Relaxed structures from a DFT study of Si on O's site in HfZrO4 (P21)

They can include metastable forms and reference structures, such as a clean host or a free molecule. Learned potentials proposed many of the starting structures, and made any amorphous part.

A periodic cell (Hf16O63SiZr16, charge +5, atomic moments summing to 0.5 μB), relaxed in r2SCAN:
96
Lattice="-0.0046 0 10.5321 10.0993 0 5.2652 -0.0023 10.1551 5.266" pbc="T T T"
O 2.282 0.644 1.765
O 0.181 1.574 3.515
O 2.34 3.251 3.479
O 5.058 1.293 3.853
O 0.158 6.268 3.962
O 2.82 5.901 4.547
O 2.504 1.15 4.614
O 0.054 3.746 4.637
Si 1.248 2.434 4.67
Hf 4.012 2.562 5.194
Hf 1.209 5.233 5.52
O 0.301 1.598 5.929
O 2.144 3.299 5.931
O 7.223 3.294 5.948
O 10.011 1.123 6.107
O 2.325 8.263 6.232
O 4.872 1.258 6.467
O 4.883 6.333 6.509
O 4.852 3.812 6.676
O 7.308 0.808 7.079
O 2.222 0.646 7.187
O 2.187 5.823 7.237
O 7.211 5.763 7.211
Zr 6.26 2.558 7.713
Zr 6.216 7.554 7.802
Zr 1.269 2.437 7.864
Zr 1.21 7.614 7.91
Zr 3.891 10.13 8.037
Zr 3.86 0.001 8.128
Zr 8.868 5.037 8.121
Zr 3.87 5.089 8.118
O 2.968 3.292 8.58
O 7.921 3.24 8.669
O 7.838 8.291 8.76
O 2.65 8.716 9.033
O 5.244 1.26 9.123
O 0.133 6.397 9.241
O 5.192 6.363 9.207
O 0.19 3.795 9.357
O 5.297 3.834 9.357
O 5.197 8.887 9.357
O 0.108 8.983 9.399
O 7.873 0.656 9.668
O 2.702 0.974 9.751
O 7.84 5.838 9.831
O 2.749 5.994 9.783
Hf 3.974 2.567 10.328
Hf 8.591 2.347 10.421
Hf 3.919 7.59 10.441
Hf 8.859 7.535 10.484
Hf 1.107 5.172 10.728
Hf 1.41 9.811 10.749
Hf 6.212 10.12 10.742
Hf 6.205 5.123 10.765
O 2.352 3.496 11.155
O 7.263 3.461 11.344
O 7.279 8.441 11.334
O 2.316 8.231 11.538
O 4.955 1.252 11.717
O 9.861 6.232 11.85
O 4.791 6.323 11.809
O 4.843 3.778 11.995
O 10.006 8.776 12.021
O 4.865 8.879 12.014
O 7.526 1.053 12.14
Zr 1.229 2.396 12.411
O 2.087 5.801 12.506
O 7.217 5.892 12.459
Zr 6.219 2.565 13.025
Zr 1.113 7.586 13.147
Zr 6.24 7.624 13.083
Zr 8.948 10.146 13.212
Zr 3.791 5.095 13.309
Zr 8.868 5.14 13.434
O 7.845 3.4 13.913
O 7.906 8.381 13.94
O 9.995 1.269 14.03
O 2.646 8.589 14.248
O 5.172 6.336 14.409
O 5.11 3.821 14.591
O 0.043 8.818 14.677
O 5.208 8.864 14.665
O 7.655 0.828 14.903
O 7.834 5.94 15.121
Hf 8.843 2.481 15.507
Hf 3.918 7.567 15.685
Hf 8.884 7.692 15.687
Hf 1.368 9.836 15.856
Hf 6.227 10.131 15.95
Hf 6.218 5.066 15.97
O 7.349 8.537 16.716
O 9.837 6.416 17.096
O 9.881 3.791 17.177
O 4.895 8.878 17.267
O 10.003 8.989 17.257
Zr 8.719 9.998 18.594

A periodic cell (Hf16O63SiZr16, charge +3, atomic moments summing to 0.6 μB), relaxed in r2SCAN:
96
Lattice="-0.0046 0 10.5321 10.0993 0 5.2652 -0.0023 10.1551 5.266" pbc="T T T"
Zr 1.164 2.839 2.385
Si 1.477 0.229 3.132
O 2.9 3.255 3.355
O 0.264 1.298 3.679
O 5.154 1.282 3.886
O 0.153 6.336 3.878
O 0.154 3.825 4.039
O 2.632 0.507 4.389
O 2.837 5.826 4.534
O 7.878 0.754 4.568
Hf 3.898 2.626 5.106
Hf 6.176 0.034 5.424
Hf 1.163 5.07 5.42
O 2.159 3.224 5.932
O 7.202 3.264 5.935
O 2.211 8.365 5.902
O 10.009 1.31 6.43
O 4.771 1.286 6.451
O 4.856 6.35 6.452
O 4.819 3.838 6.613
O 7.129 0.76 7.161
O 2.149 5.754 7.155
O 7.181 5.761 7.166
O 2.19 0.725 7.271
Zr 1.233 7.627 7.633
Zr 1.158 2.603 7.743
Zr 6.189 2.614 7.71
Zr 6.263 7.576 7.711
Zr 8.752 0.004 7.943
Zr 4.073 10.061 7.99
Zr 3.857 5.115 8.063
Zr 8.873 5.105 8.061
O 3.027 8.197 8.532
O 2.896 3.246 8.592
O 7.931 3.228 8.588
O 7.938 8.313 8.604
O 0.153 1.28 9.097
O 5.252 1.284 9.141
O 0.185 6.448 9.114
O 5.245 6.359 9.143
O 0.46 9.094 9.223
O 5.238 3.83 9.298
O 0.195 3.857 9.282
O 5.283 8.914 9.28
O 7.972 0.716 9.801
O 2.854 5.823 9.834
O 7.87 5.817 9.817
O 2.844 0.729 9.942
Hf 3.878 7.604 10.343
Hf 3.865 2.555 10.35
Hf 8.884 2.562 10.36
Hf 8.89 7.611 10.361
Hf 1.136 5.146 10.639
Hf 6.255 0.013 10.668
Hf 6.198 5.086 10.687
Hf 1.168 10.066 11.056
O 2.182 3.311 11.185
O 7.234 3.264 11.217
O 7.234 8.409 11.243
O 2.193 8.286 11.283
O 4.822 1.253 11.738
O 9.874 1.276 11.735
O 4.84 6.359 11.738
O 9.913 6.359 11.716
O 4.859 3.805 11.911
O 9.889 3.824 11.904
O 4.855 8.909 11.91
O 9.846 8.886 11.859
O 7.206 5.809 12.429
O 7.156 0.708 12.451
O 2.083 5.675 12.477
Zr 6.22 2.568 12.995
Zr 6.228 7.624 12.972
Zr 1.195 7.536 13.061
Zr 8.848 0.014 13.346
Zr 3.869 5.09 13.313
Zr 8.922 5.128 13.297
Zr 3.918 10.153 13.373
O 7.928 3.279 13.856
O 2.908 8.325 13.86
O 8.009 8.345 13.858
O 5.234 6.353 14.379
O 5.24 3.831 14.567
O 0.177 8.883 14.568
O 5.283 8.891 14.566
O 7.907 5.857 15.089
Hf 8.91 2.572 15.593
Hf 3.89 7.596 15.593
Hf 8.908 7.603 15.625
Hf 6.221 5.092 15.93
Hf 1.104 10.11 15.882
O 7.275 8.363 16.482
O 9.891 6.383 16.995
O 9.812 3.888 17.095
O 4.928 8.862 17.132
O 9.902 8.86 17.227

A periodic cell (Hf16O63SiZr16, charge +3, atomic moments summing to 0.6 μB), relaxed in r2SCAN:
96
Lattice="-0.0046 0 10.5321 10.0993 0 5.2652 -0.0023 10.1551 5.266" pbc="T T T"
Zr 0.845 2.601 2.589
O 2.701 3.442 3.333
O 0.11 1.244 3.886
O 0.153 6.347 3.873
O 5.377 1.211 3.954
O 0.096 3.833 4.12
O 7.965 0.697 4.59
O 2.822 0.755 4.566
O 2.806 5.902 4.59
Hf 3.875 2.502 5.15
Hf 1.146 5.098 5.456
O 2.185 3.304 5.944
O 7.244 3.269 5.935
O 2.239 8.534 6.043
O 4.846 1.241 6.452
O 10.024 1.27 6.494
O 4.83 6.357 6.478
O 4.854 3.798 6.671
O 2.141 0.733 7.164
O 7.241 0.725 7.161
O 2.144 5.846 7.175
O 7.168 5.778 7.189
Zr 1.118 2.543 7.685
Zr 6.262 2.548 7.682
Zr 6.223 7.623 7.75
Zr 1.172 7.657 7.743
Zr 3.857 5.125 8.03
Zr 8.864 5.132 8.068
Zr 3.932 10.15 8.151
O 7.96 3.234 8.587
O 2.826 3.293 8.567
O 7.94 8.313 8.615
O 2.861 8.351 8.655
O 5.204 1.24 9.018
O 0.159 1.268 9.093
O 5.208 6.347 9.141
O 0.185 6.356 9.16
O 0.212 3.799 9.35
O 5.265 3.819 9.298
O 0.177 8.884 9.331
O 5.241 8.862 9.356
O 2.813 0.695 9.768
O 7.843 0.751 9.824
O 2.832 5.788 9.829
O 7.856 5.828 9.836
Hf 3.901 2.465 10.027
Hf 8.819 2.536 10.41
Hf 3.856 7.592 10.369
Hf 8.919 7.621 10.371
Hf 6.224 5.099 10.681
Hf 1.11 5.153 10.659
Hf 1.155 10.141 10.714
Hf 6.254 10.127 10.715
O 7.124 3.279 11.247
O 7.256 8.32 11.26
O 2.21 8.376 11.266
O 2.317 2.949 11.373
O 4.786 1.28 11.623
O 9.864 1.272 11.717
O 4.829 6.292 11.759
O 9.877 6.363 11.755
O 9.86 3.815 11.943
O 4.881 8.837 11.931
O 9.909 8.905 11.906
O 4.593 3.656 12.074
O 2.123 5.78 12.411
O 7.166 0.725 12.458
O 7.168 5.741 12.467
Si 3.403 2.457 12.649
Zr 1.162 7.609 12.992
Zr 6.238 7.603 13.01
Zr 6.267 2.52 13.072
Zr 8.9 5.108 13.349
Zr 3.828 10.081 13.251
Zr 8.873 10.11 13.34
Zr 3.829 5.275 13.412
O 7.944 3.246 13.892
O 2.888 8.265 13.883
O 7.927 8.318 13.889
O 5.243 6.389 14.456
O 5.145 3.821 14.602
O 0.193 8.883 14.575
O 5.221 8.897 14.602
O 7.886 5.819 15.104
Hf 8.921 2.518 15.61
Hf 8.9 7.628 15.647
Hf 3.871 7.68 15.684
Hf 1.107 10.132 15.853
Hf 6.196 5.077 15.965
Hf 6.202 10.131 15.952
O 7.243 8.379 16.515
O 9.87 6.366 17.006
O 9.89 3.851 17.159
O 4.879 8.898 17.227
O 9.912 8.887 17.198
Zr 8.877 10.146 18.569

A periodic cell (Hf16O63SiZr16, charge +2), relaxed in r2SCAN:
96
Lattice="-0.0046 0 10.5321 10.0993 0 5.2652 -0.0023 10.1551 5.266" pbc="T T T"
Zr 1.183 2.776 2.421
Zr 4.293 0.049 2.761
Si 1.798 0.07 2.952
O 2.925 3.227 3.347
O 0.502 1.162 3.759
O 0.152 6.325 3.864
O 5.34 1.345 3.952
O 0.198 3.796 4.042
O 2.794 0.597 4.468
O 2.831 5.83 4.528
O 7.955 0.704 4.609
Hf 3.901 2.582 5.115
Hf 1.179 5.091 5.446
Hf 6.266 0.009 5.495
O 7.241 3.262 5.942
O 2.159 8.329 5.918
O 2.206 3.281 5.965
O 4.854 6.347 6.443
O 4.836 1.276 6.48
O 10.056 1.318 6.482
O 4.856 3.815 6.635
O 7.206 5.784 7.148
O 2.182 0.737 7.224
O 7.247 0.711 7.195
O 2.164 5.837 7.153
Zr 6.242 2.562 7.713
Zr 6.267 7.581 7.703
Zr 1.067 7.678 7.661
Zr 1.168 2.579 7.752
Zr 3.844 5.105 8.033
Zr 8.892 5.092 8.048
Zr 3.894 0.011 8.104
O 2.803 8.641 8.533
O 7.973 3.221 8.587
O 2.888 3.276 8.619
O 7.936 8.319 8.583
O 0.181 1.272 9.115
O 5.257 1.283 9.136
O 0.152 6.357 9.098
O 5.192 6.383 9.105
O 0.205 3.822 9.312
O 5.253 3.833 9.303
O 5.285 8.9 9.317
O 0.144 8.867 9.44
O 8.013 0.762 9.821
O 7.85 5.789 9.785
O 2.808 5.947 9.774
O 2.838 0.742 9.938
Hf 3.88 2.56 10.349
Hf 8.861 7.588 10.322
Hf 8.898 2.584 10.377
Hf 3.874 7.666 10.361
Hf 6.304 0.015 10.643
Hf 1.154 5.144 10.638
Hf 6.171 5.119 10.679
Hf 1.142 10.105 10.924
O 2.209 3.319 11.222
O 7.263 3.305 11.219
O 7.156 8.295 11.191
O 2.203 8.333 11.275
O 4.902 1.313 11.719
O 9.884 1.291 11.734
O 9.872 6.332 11.711
O 4.795 6.386 11.709
O 9.687 8.814 11.792
O 4.867 3.836 11.906
O 9.918 3.816 11.918
O 4.849 8.917 11.941
O 7.162 5.766 12.442
O 7.164 0.711 12.472
O 2.107 5.714 12.456
Zr 6.264 2.625 12.989
Zr 1.186 7.579 13.047
Zr 6.226 7.63 12.992
Zr 8.89 0.02 13.349
Zr 3.861 5.102 13.313
Zr 8.901 5.099 13.303
Zr 8.983 10.116 13.292
O 7.969 3.233 13.87
O 2.893 8.339 13.877
O 7.936 8.334 13.854
O 5.211 6.364 14.38
O 5.235 3.841 14.571
O 0.183 8.873 14.58
O 5.252 8.905 14.596
O 7.878 5.815 15.068
Hf 8.945 2.539 15.623
Hf 3.868 7.614 15.613
Hf 8.897 7.588 15.632
Hf 6.21 5.077 15.936
Hf 1.124 10.071 15.946
O 7.276 8.392 16.487
O 9.904 6.374 16.987
O 9.866 3.869 17.132
O 4.925 8.872 17.157
O 9.933 8.887 17.276

A periodic cell (Hf16O63SiZr16, charge -1, atomic moments summing to 0.7 μB), relaxed in r2SCAN:
96
Lattice="-0.0046 0 10.5321 10.0993 0 5.2652 -0.0023 10.1551 5.266" pbc="T T T"
Zr 1.177 2.835 2.433
Si 1.637 0.337 2.564
O 2.908 3.287 3.386
O 0.379 1.261 3.819
O 5.333 1.329 3.944
O 0.169 6.354 3.867
O 0.164 3.84 4.083
O 7.911 0.707 4.549
O 2.851 5.821 4.572
O 3.071 0.695 4.836
Hf 3.904 2.554 5.143
Hf 6.24 0.026 5.473
Hf 1.171 5.104 5.465
O 7.21 3.27 5.948
O 2.106 8.272 5.869
O 2.196 3.277 5.971
O 9.828 1.364 6.402
O 4.841 6.358 6.471
O 4.89 1.315 6.559
O 4.869 3.837 6.682
O 7.222 0.699 7.187
O 2.138 5.759 7.202
O 7.196 5.801 7.176
O 2.124 0.668 7.259
Zr 1.177 2.552 7.72
Zr 6.234 2.551 7.749
Zr 6.201 7.625 7.724
Zr 1.191 7.734 7.709
Zr 3.869 0.021 8.088
Zr 3.843 5.106 8.081
Zr 8.889 5.117 8.062
Zr 4.016 10.118 8.159
O 2.906 3.212 8.599
O 7.973 3.238 8.578
O 3.057 8.052 8.555
O 7.931 8.303 8.57
O 0.134 1.291 9.078
O 0.202 6.375 9.13
O 5.233 1.275 9.177
O 5.271 6.327 9.156
O 0.208 3.83 9.298
O 5.247 3.8 9.34
O 5.297 8.875 9.35
O 0.111 8.861 9.386
O 7.947 0.754 9.807
O 7.888 5.77 9.833
O 2.812 0.733 9.899
O 2.894 5.738 9.886
Hf 8.876 7.601 10.327
Hf 3.86 2.536 10.38
Hf 8.905 2.548 10.364
Hf 3.9 7.589 10.363
Hf 6.232 0.026 10.692
Hf 1.136 5.139 10.661
Hf 6.2 5.077 10.711
Hf 1.25 10.125 10.713
O 2.184 3.31 11.214
O 7.242 3.27 11.211
O 2.187 8.295 11.196
O 7.156 8.294 11.192
O 9.931 1.279 11.676
O 9.894 6.353 11.741
O 4.845 1.28 11.767
O 4.833 6.346 11.763
O 9.69 8.828 11.766
O 4.851 3.814 11.939
O 9.902 3.815 11.928
O 4.837 8.915 11.942
O 7.203 0.733 12.433
O 2.102 5.733 12.481
O 7.189 5.773 12.459
Zr 6.215 2.568 13.009
Zr 1.168 7.625 13.003
Zr 6.218 7.641 12.992
Zr 8.905 0.008 13.287
Zr 8.932 5.123 13.311
Zr 8.979 10.13 13.273
Zr 3.862 5.11 13.354
O 7.933 3.267 13.838
O 2.905 8.309 13.846
O 7.924 8.306 13.853
O 5.228 6.375 14.415
O 0.164 8.877 14.524
O 5.245 3.85 14.588
O 5.237 8.91 14.594
O 7.904 5.803 15.098
Hf 8.892 2.577 15.589
Hf 3.856 7.635 15.631
Hf 8.893 7.621 15.636
Hf 1.053 10.142 15.895
Hf 6.208 5.089 15.964
O 7.244 8.388 16.497
O 9.89 6.402 17.005
O 9.828 3.914 17.11
O 4.874 8.885 17.164
O 9.936 8.907 17.197

A periodic cell (Hf32O127SiZr32, charge -2), relaxed in r2SCAN:
192
Lattice="10.1016 -10.1551 -0.0009 -10.1016 -10.1551 0.0009 -10.097 0 -10.5312" pbc="T T T"
Hf -19.109 -10.204 -10.501
Hf -13.973 -15.239 -10.365
Hf -8.94 -15.198 -10.367
Hf -13.963 -10.158 -10.37
Hf -3.852 -10.155 -10.352
Hf -8.923 -10.138 -10.362
Hf -13.991 -5.079 -10.348
Hf -8.919 -5.056 -10.349
O -8.01 -1.999 -10.007
O -2.935 -12.021 -9.886
O -2.868 -6.884 -9.851
O -7.9 -16.98 -9.813
O -12.926 -11.949 -9.836
O -7.897 -11.946 -9.844
O -12.951 -6.88 -9.834
O -7.906 -6.898 -9.849
O -10.344 -18.969 -9.409
O -5.262 -13.964 -9.331
O -10.289 -13.912 -9.335
O -0.381 -11.466 -9.29
O -15.314 -8.887 -9.311
O -10.296 -8.869 -9.328
O -5.24 -8.886 -9.325
O -10.297 -3.809 -9.322
O -5.232 -3.819 -9.343
O -10.351 -16.426 -9.174
O -15.295 -11.46 -9.166
O -5.238 -16.504 -9.113
O -10.271 -11.396 -9.138
O -5.247 -11.417 -9.125
O -10.281 -6.337 -9.134
O -5.225 -6.348 -9.117
O -12.986 -14.525 -8.622
O -7.955 -14.516 -8.6
O -2.894 -14.543 -8.603
O -12.99 -9.457 -8.598
O -2.86 -9.454 -8.63
O -7.945 -9.45 -8.607
O -7.946 -4.428 -8.61
Zr -13.946 -12.719 -8.068
Zr -8.912 -12.662 -8.07
Zr -3.849 -12.674 -8.072
Si 1.795 -9.917 -8.128
Zr -13.943 -7.583 -8.059
Zr -8.908 -7.593 -8.073
Zr -3.838 -7.628 -8.061
Zr -8.869 -2.427 -8.11
Zr -8.95 -17.617 -8.036
Zr -1.045 -10.13 -7.758
Zr -11.283 -15.184 -7.718
Zr -6.231 -15.21 -7.723
Zr -16.071 -10.217 -7.66
Zr -11.273 -10.135 -7.734
Zr -6.226 -10.138 -7.738
Zr -11.242 -5.03 -7.739
Zr -6.235 -5.05 -7.724
O -6.993 -2.161 -7.264
O -12.23 -12.005 -7.207
O -7.2 -11.981 -7.195
O -2.162 -11.992 -7.205
O -12.23 -6.912 -7.199
O -7.196 -6.927 -7.2
O -2.167 -6.863 -7.178
O -7.207 -17.026 -7.141
O -9.908 -13.922 -6.668
O -4.865 -13.943 -6.667
O -9.902 -8.865 -6.679
O -4.874 -8.88 -6.673
O -9.877 -3.779 -6.665
O -4.807 -3.843 -6.652
O -14.837 -8.832 -6.58
O -4.835 -16.469 -6.477
O -9.892 -11.398 -6.483
O -4.852 -11.405 -6.467
O 0.11 -8.737 -6.533
O -4.85 -6.358 -6.452
O -9.893 -6.327 -6.474
O -9.945 -16.42 -6.441
O -14.858 -11.466 -6.414
O 0.114 -11.436 -6.404
O -7.248 -14.471 -5.959
O -2.186 -14.499 -5.977
O -7.244 -9.414 -5.965
O -2.221 -9.38 -5.977
O -12.255 -9.44 -5.948
O -7.187 -4.445 -5.903
O -2.195 -4.321 -5.949
O 3.077 -9.447 -5.728
Hf -6.197 -17.763 -5.407
Hf -11.269 -12.672 -5.44
Hf -6.212 -12.673 -5.44
Hf -1.189 -12.691 -5.431
Hf -11.268 -7.602 -5.445
Hf -6.222 -7.604 -5.44
Hf -1.186 -7.589 -5.397
Hf -6.208 -2.581 -5.436
Hf 1.234 -10.127 -5.168
Hf -8.918 -15.215 -5.088
Hf -3.868 -15.219 -5.104
Hf -13.955 -10.126 -5.054
Hf -8.923 -10.14 -5.109
Hf -3.861 -10.131 -5.113
Hf -8.928 -5.06 -5.105
Hf -3.878 -5.081 -5.089
O -2.844 -17.023 -4.577
O 2.199 -11.978 -4.628
O -7.902 -11.949 -4.582
O -2.857 -11.935 -4.568
O -7.912 -6.892 -4.568
O 2.205 -6.869 -4.554
O -2.889 -6.87 -4.537
O -2.825 -1.779 -4.544
O -5.243 -13.946 -4.072
O -0.195 -13.946 -4.062
O -10.287 -8.87 -4.087
O -5.247 -8.872 -4.065
O -0.19 -3.796 -4.072
O -0.201 -8.869 -4.029
O 4.898 -8.842 -3.988
O -5.235 -3.811 -4.046
O -5.213 -16.477 -3.864
O -0.183 -16.484 -3.878
O -10.281 -11.414 -3.903
O -5.237 -11.412 -3.87
O -0.16 -11.403 -3.859
O 4.879 -11.404 -3.856
O -5.255 -6.342 -3.844
O -0.175 -6.334 -3.85
O -2.884 -14.503 -3.355
O -2.876 -19.567 -3.349
O -7.941 -14.526 -3.339
O 2.152 -14.525 -3.335
O -7.947 -9.454 -3.342
O 2.129 -9.472 -3.308
O -2.9 -9.445 -3.333
O -2.887 -4.365 -3.337
Zr -3.871 -17.742 -2.78
Zr -8.923 -12.687 -2.822
Zr -3.871 -12.668 -2.805
Zr 1.191 -12.66 -2.82
Zr -8.921 -7.596 -2.815
Zr -3.887 -7.609 -2.782
Zr 1.187 -7.618 -2.792
Zr -3.882 -2.528 -2.796
Zr -6.233 -15.227 -2.472
Zr -1.176 -15.2 -2.479
Zr -11.298 -10.151 -2.506
Zr -6.235 -10.148 -2.473
Zr -1.163 -10.13 -2.485
Zr 3.874 -10.125 -2.466
Zr -1.186 -5.077 -2.463
Zr -6.246 -5.073 -2.449
O -7.193 -11.998 -1.964
O -2.155 -17.026 -1.947
O -2.152 -11.98 -1.937
O 2.9 -11.987 -1.941
O -7.214 -6.921 -1.906
O -2.158 -6.921 -1.924
O 2.918 -6.934 -1.935
O -2.188 -1.825 -1.932
O -9.958 -8.875 -1.462
O -4.864 -13.96 -1.416
O 0.185 -13.937 -1.412
O -4.888 -8.89 -1.389
O 0.185 -8.876 -1.381
O 5.245 -8.871 -1.38
O -4.872 -3.808 -1.395
O 0.179 -3.821 -1.411
O -9.944 -11.463 -1.312
O -4.853 -16.491 -1.201
O 0.215 -16.481 -1.221
O -4.851 -11.42 -1.213
O 0.203 -11.405 -1.206
O 5.231 -11.409 -1.207
O -4.875 -6.354 -1.174
O 0.201 -6.346 -1.195
O -2.197 -14.482 -0.704
O 2.842 -14.476 -0.698
O -7.282 -9.425 -0.696
O -2.198 -9.411 -0.698
O 2.86 -9.415 -0.689
O 7.89 -9.413 -0.739
O -2.213 -4.381 -0.7
O 2.879 -4.392 -0.714
Hf -1.183 -17.739 -0.193
Hf -6.233 -12.72 -0.186
Hf -1.165 -12.672 -0.185
Hf 3.883 -12.68 -0.171
Hf -1.168 -7.605 -0.168
Hf 3.887 -7.614 -0.158
Hf -1.205 -2.56 -0.191
Hf -6.257 -7.639 -0.133

A periodic cell (Hf32O127SiZr32), relaxed in r2SCAN:
192
Lattice="10.1016 -10.1551 -0.0009 -10.1016 -10.1551 0.0009 -10.097 0 -10.5312" pbc="T T T"
Hf -13.984 -15.223 -10.375
Hf -8.956 -15.154 -10.402
Hf -19.182 -10.158 -10.442
Hf -13.964 -10.152 -10.352
Hf -3.867 -10.151 -10.359
Hf -8.918 -10.146 -10.357
Hf -13.988 -5.078 -10.346
Hf -8.927 -5.063 -10.349
O -7.899 -16.961 -9.857
O -2.933 -12.011 -9.881
O -2.879 -6.878 -9.851
O -7.939 -1.785 -9.891
O -7.902 -11.961 -9.833
O -12.933 -11.939 -9.824
O -12.956 -6.885 -9.836
O -7.901 -6.874 -9.835
O -0.283 -8.785 -9.372
O -5.264 -13.96 -9.321
O -10.298 -13.897 -9.33
O -0.399 -11.48 -9.295
O -15.347 -8.897 -9.289
O -10.289 -8.869 -9.342
O -5.242 -8.872 -9.319
O -10.281 -3.801 -9.328
O -5.232 -3.804 -9.337
O -10.355 -16.387 -9.207
O -5.241 -16.503 -9.118
O -15.292 -11.446 -9.132
O -10.269 -11.393 -9.122
O -5.253 -11.412 -9.125
O -10.283 -6.337 -9.131
O -5.236 -6.331 -9.124
O -7.975 -14.553 -8.598
O -12.993 -14.529 -8.618
O -2.89 -14.534 -8.608
O -2.89 -9.472 -8.614
O -12.99 -9.448 -8.595
O -7.94 -9.45 -8.601
O -7.927 -4.367 -8.621
Zr -8.92 -17.473 -8.134
Zr -13.942 -12.715 -8.062
Zr -8.913 -12.67 -8.058
Zr -3.866 -12.677 -8.078
Zr -13.945 -7.581 -8.057
Zr -8.907 -7.598 -8.068
Zr -3.864 -7.604 -8.074
Zr -8.886 -2.433 -8.088
Si 1.679 -9.829 -7.949
Zr -1.145 -10.191 -7.806
Zr -11.305 -15.184 -7.72
Zr -6.224 -15.198 -7.718
Zr -11.271 -10.139 -7.73
Zr -6.222 -10.134 -7.727
Zr -11.247 -5.037 -7.738
Zr -6.242 -5.045 -7.726
Zr -16.094 -10.22 -7.635
O -12.226 -12.011 -7.2
O -7.194 -11.982 -7.191
O -2.16 -11.991 -7.207
O -12.236 -6.905 -7.193
O -7.19 -6.92 -7.197
O -2.144 -6.905 -7.202
O -7.02 -2.098 -7.222
O -7.211 -17.008 -7.147
O 0.56 -8.998 -6.827
O -9.91 -13.963 -6.666
O -4.86 -13.942 -6.662
O -9.903 -8.875 -6.675
O -4.836 -8.881 -6.66
O -9.879 -3.787 -6.665
O -14.863 -8.85 -6.589
O -4.815 -3.833 -6.644
O -9.937 -16.512 -6.451
O -4.841 -16.476 -6.475
O -9.886 -11.415 -6.466
O -4.84 -11.404 -6.46
O -4.833 -6.355 -6.461
O -9.892 -6.334 -6.471
O -14.865 -11.451 -6.416
O 0.151 -11.437 -6.419
O -7.25 -14.464 -5.96
O -2.186 -14.49 -5.971
O -7.232 -9.41 -5.954
O -2.102 -9.39 -6.002
O -2.195 -4.337 -5.955
O -12.261 -9.435 -5.945
O -7.193 -4.427 -5.907
O 3.037 -9.46 -5.776
Hf -6.198 -17.756 -5.409
Hf -11.264 -12.68 -5.431
Hf -6.211 -12.667 -5.434
Hf -1.172 -12.702 -5.432
Hf -11.269 -7.604 -5.44
Hf -6.212 -7.606 -5.436
Hf -1.224 -7.586 -5.408
Hf -6.195 -2.584 -5.424
Hf -8.915 -15.23 -5.092
Hf -3.87 -15.215 -5.104
Hf -8.918 -10.142 -5.099
Hf -3.838 -10.131 -5.114
Hf -8.924 -5.071 -5.101
Hf -3.885 -5.07 -5.092
Hf 1.265 -10.195 -5.041
Hf -13.946 -10.129 -5.048
O -2.849 -17.018 -4.574
O 2.218 -11.999 -4.575
O -7.888 -11.938 -4.562
O -2.829 -11.918 -4.565
O -7.898 -6.89 -4.561
O -2.843 -6.865 -4.556
O 2.214 -6.871 -4.556
O -2.824 -1.786 -4.546
O -0.191 -13.95 -4.059
O -5.243 -13.935 -4.065
O -10.285 -8.873 -4.077
O -5.225 -8.874 -4.064
O -0.142 -8.873 -4.149
O -0.187 -3.803 -4.074
O 4.881 -8.848 -4.002
O -5.237 -3.817 -4.038
O -5.226 -16.47 -3.867
O -0.185 -16.487 -3.878
O -10.278 -11.418 -3.886
O -5.213 -11.387 -3.859
O 4.883 -11.41 -3.85
O -5.22 -6.346 -3.851
O -0.179 -6.343 -3.857
O -0.14 -11.415 -3.833
O -2.89 -14.493 -3.357
O -2.86 -9.412 -3.369
O -2.882 -19.568 -3.338
O -7.947 -14.526 -3.348
O 2.151 -14.544 -3.323
O 2.149 -9.473 -3.285
O -7.946 -9.449 -3.319
O -2.885 -4.369 -3.346
Zr -3.882 -17.736 -2.79
Zr -8.92 -12.685 -2.813
Zr -3.873 -12.665 -2.797
Zr 1.202 -12.69 -2.781
Zr -8.918 -7.59 -2.81
Zr -3.885 -7.614 -2.771
Zr 1.192 -7.603 -2.798
Zr -3.876 -2.534 -2.792
Zr -6.237 -15.208 -2.466
Zr -1.186 -15.202 -2.486
Zr -6.248 -10.152 -2.453
Zr -11.296 -10.148 -2.498
Zr -1.169 -10.144 -2.481
Zr -6.236 -5.08 -2.452
Zr -1.182 -5.078 -2.471
Zr 3.895 -10.131 -2.447
O -2.169 -17.02 -1.948
O -7.201 -11.987 -1.935
O -2.16 -11.961 -1.929
O 2.901 -11.977 -1.922
O -7.198 -6.93 -1.914
O -2.158 -6.922 -1.932
O 2.9 -6.907 -1.925
O -2.18 -1.825 -1.935
O -4.873 -13.946 -1.409
O 0.171 -13.938 -1.404
O -9.964 -8.865 -1.442
O -4.898 -8.887 -1.382
O 0.171 -8.877 -1.422
O 5.244 -8.865 -1.379
O -4.87 -3.809 -1.389
O 0.172 -3.812 -1.413
O -9.934 -11.439 -1.275
O -4.864 -16.481 -1.204
O 0.21 -16.474 -1.228
O -4.862 -11.413 -1.187
O 0.2 -11.409 -1.19
O 5.237 -11.407 -1.204
O -4.865 -6.352 -1.181
O 0.199 -6.345 -1.2
O -2.205 -14.473 -0.705
O 2.841 -14.462 -0.709
O -2.208 -9.41 -0.708
O 2.858 -9.405 -0.683
O 7.888 -9.41 -0.723
O -2.213 -4.383 -0.707
O 2.846 -4.327 -0.709
O -7.31 -9.416 -0.607
Hf -1.207 -17.727 -0.209
Hf -6.24 -12.69 -0.161
Hf -1.177 -12.662 -0.171
Hf 3.883 -12.678 -0.167
Hf -1.171 -7.608 -0.173
Hf 3.878 -7.604 -0.157
Hf -1.218 -2.572 -0.203
Hf -6.24 -7.632 -0.141
